Relaxed surfaces of MoO3 (I-42d)

Miller indices refer to the conventional cell with roughly a = 7.2 Å, c = 10.8 Å. A slab's termination, or an adsorbate's site, needn't be the most stable one. Unless it was free, the lattice is the bulk crystal's, which may come from another functional.

A (001) slab (8 Mo and 24 O atoms), relaxed in r2SCAN:
32
Lattice="7.1351 0 0 0 7.1351 0 0 0 25.1699" pbc="T T F"
O 1.708 1.613 7.328
O 5.427 5.522 7.328
O 0 3.568 8.037
Mo 0.576 1.819 8.547
Mo 6.559 5.316 8.547
O 0 0 8.643
O 5.837 2.136 9.918
O 1.298 4.999 9.918
O 1.503 2.173 9.962
O 5.633 4.962 9.962
O 3.568 3.568 10.742
Mo 5.352 3.162 11.237
Mo 1.783 3.973 11.237
O 0 3.568 11.739
O 4.862 2.107 12.526
O 2.273 5.028 12.526
O 2.107 2.273 12.644
O 5.028 4.862 12.644
O 3.568 0 13.431
Mo 3.162 1.783 13.933
Mo 3.973 5.352 13.933
O 3.568 3.568 14.428
O 4.962 1.503 15.208
O 2.173 5.633 15.208
O 2.136 1.298 15.252
O 4.999 5.837 15.252
O 0 0 16.527
Mo 5.316 0.576 16.623
Mo 1.819 6.559 16.623
O 3.568 0 17.133
O 5.522 1.708 17.842
O 1.613 5.427 17.842

A (001) slab (8 Mo and 24 O atoms), relaxed in r2SCAN with the first 11 atoms held:
32
Lattice="7.1351 0 0 0 7.1351 0 0 0 24.4522" pbc="T T F"
O 3.568 3.568 10.799
Mo 5.351 3.197 11.317
Mo 1.784 3.938 11.317
O 0 3.568 11.835
O 4.859 2.14 12.617
O 2.276 4.995 12.617
O 2.14 2.276 12.681
O 4.995 4.859 12.681
O 3.568 0 13.463
Mo 3.197 1.784 13.981
Mo 3.938 5.351 13.981
O 6.542 2.486 7.304
O 0.593 4.649 7.304
O 2.024 1.41 7.528
O 5.111 5.725 7.528
O 0 3.568 8.058
Mo 0.737 1.654 8.564
Mo 6.398 5.481 8.564
O 0 0 8.848
O 1.469 2.208 10.042
O 5.861 2.179 10.014
O 5.666 4.927 10.042
O 1.274 4.956 10.014
O 3.568 3.568 14.54
O 2.089 1.29 15.397
O 5.046 5.845 15.397
O 5.031 1.499 15.498
O 2.104 5.636 15.498
Mo 5.302 0.157 16.528
Mo 1.833 6.978 16.528
O 0 0 17.138
O 3.568 0 17.405

A (110) slab (12 Mo and 36 O atoms), relaxed in r2SCAN with the first 22 atoms held:
48
Lattice="7.337 0 0 -0.3983 7.3261 0 0 0 29.9075" pbc="T T F"
O 0.089 0.048 11.831
O 5.792 2.289 12.335
O 1.144 2.391 12.431
O 5.795 4.935 12.431
O 1.1 5.081 12.527
O 3.427 3.571 13.031
Mo 5.124 3.473 13.431
Mo 1.455 3.473 13.954
O 7.095 3.571 14.354
O 4.768 5.081 14.858
O 2.124 2.289 15.05
O 4.812 2.391 14.954
O 2.126 4.935 14.954
O 3.758 0.048 15.553
Mo 3.55 5.685 15.953
Mo 3.749 2.022 16.477
O 3.559 3.711 16.877
O 1.925 5.952 17.38
O 2.325 1.272 17.476
O 4.613 6.054 17.476
O 4.968 1.418 17.572
O 6.896 7.235 18.076
O 1.371 5.583 7.032
O 1.537 0.901 7.126
O 6.276 6.929 7.843
Mo 1.374 6.874 8.092
O 3.281 7.026 8.51
Mo 5.042 7.11 9.031
O 1.234 1.401 9.798
O 0.752 6.047 9.819
O 5.835 1.294 9.91
O 5.38 5.849 10.167
O -0.123 3.677 10.509
Mo 0.109 2.002 10.936
Mo -0.112 5.68 11.407
Mo 1.261 7.13 18.5
Mo 4.945 7.109 18.971
O 3.26 7.25 19.398
O 1.39 1.637 19.74
O 5.963 1.43 19.998
O 5.607 6.018 20.109
O 0.942 6.247 20.089
Mo 0.113 1.906 20.876
O 0.102 3.669 21.397
Mo 0.152 5.582 21.816
O 0.362 0.683 22.065
O 6.125 5.744 22.781
O 1.441 5.654 22.876

A (101) slab (16 Mo and 48 O atoms), relaxed in r2SCAN with the first 24 atoms held:
64
Lattice="7.337 0 0 -0.3983 12.4696 0 0 0 26.5757" pbc="T T F"
Mo 5.882 2.851 11.14
O 1.545 4.857 11.133
Mo 2.014 9.086 11.14
O 5.014 11.092 11.133
O 6.193 4.719 11.16
O 2.325 10.954 11.16
Mo 2.213 3.275 11.448
Mo 5.683 9.51 11.448
O 5.211 1.183 11.736
O 1.343 7.418 11.736
O 3.91 3.54 11.763
Mo -0.08 6.169 11.756
O 0.043 9.775 11.763
Mo 3.389 12.404 11.756
O 2.569 1.175 11.911
O 6.038 7.41 11.911
O 1.542 3.225 13.218
O 5.012 9.459 13.218
O 6.237 3.061 13.28
O 2.369 9.296 13.28
O 0.11 5.5 13.357
O 3.579 11.735 13.357
Mo 0.119 3.593 14.412
Mo 3.588 9.828 14.412
O 3.156 1.287 7.144
O 7.056 7.88 7.107
O 1.198 0.197 8.727
Mo 2.653 1.071 8.74
Mo -0.128 8.033 8.765
O 1.429 8.896 9.372
O 5.377 2.71 9.539
O -0.056 6.471 9.521
O 5.848 8.945 9.555
O 3.873 0.131 9.723
O 2.418 2.725 9.683
O 3.679 8.677 10.989
O 0.269 2.475 11.104
O 1.793 4.66 15.442
O 5.362 10.911 15.372
O 6.304 4.828 15.504
O 3.898 8.505 15.515
O 2.618 10.838 15.583
O 0.208 2.408 15.659
O 4.105 4.359 17.037
O 0.231 10.864 17.039
Mo 5.789 11.039 17.023
Mo 2.397 4.775 17.061
O 1.867 0.734 17.301
Mo 6.152 5.052 17.257
O 6.584 0.493 17.469
O 2.741 6.574 17.487
O 0.451 5.524 17.647
O 5.333 6.568 17.64
Mo 2.171 11.519 17.556
O 3.987 11.727 17.639
O 2.607 9.369 17.718
O 5.305 9.439 17.706
O 1.746 3.329 17.921
Mo 3.789 8.105 17.901
Mo 0.34 1.848 17.979
O 6.41 3.316 18.01
O 1.814 11.346 19.183
O 0.493 1.542 19.603
O 3.915 7.96 19.56

A (112) slab (12 Mo and 36 O atoms), relaxed in r2SCAN with the first 20 atoms held:
48
Lattice="7.337 0 0 0 10.0905 0 0 0 25.5692" pbc="T T F"
O 5.211 5.045 10.953
O 1.542 7.568 10.953
O 2.569 5.141 11.099
O 6.237 7.472 11.099
Mo 3.787 4.046 11.703
Mo 0.119 8.567 11.703
O 5.412 2.618 11.97
O 1.744 9.995 11.97
O 6.392 0 12.072
O 2.724 2.523 12.072
Mo 2.413 0.999 13.154
Mo 6.081 1.523 13.154
O 4.109 0.6 13.253
O 0.441 1.923 13.253
O 3.978 4.446 13.392
O 0.309 8.168 13.392
O 1.741 0 14.616
O 5.41 2.523 14.616
O 6.436 0.096 14.762
O 2.768 2.427 14.762
O 3.626 2.78 6.947
O 7.191 10.081 7.047
Mo 3.754 3.849 8.229
O 5.333 4.876 8.247
O 2.386 5.025 8.274
O 1.653 7.687 8.251
O 6.099 7.512 8.384
Mo 6.49 9.426 8.436
O 5.054 0.18 8.74
Mo 5.905 6.111 9.547
Mo 2.171 6.658 9.473
O 3.915 6.887 9.572
O 0.253 5.699 9.653
O 3.805 3.003 9.757
O 0.232 9.546 9.883
Mo 4.01 3.452 15.422
O 5.436 5.044 15.506
Mo 0.378 9.204 15.462
O 2.107 7.828 15.69
O 2.737 5.003 15.929
O 6.89 7.453 15.946
Mo 5.939 6.163 16.746
Mo 2.659 6.585 16.778
O 4.195 2.998 17.029
O 0.483 9.75 17.044
O 4.392 6.931 17.44
O 6.74 5.298 17.935
O 1.647 6.564 18.111
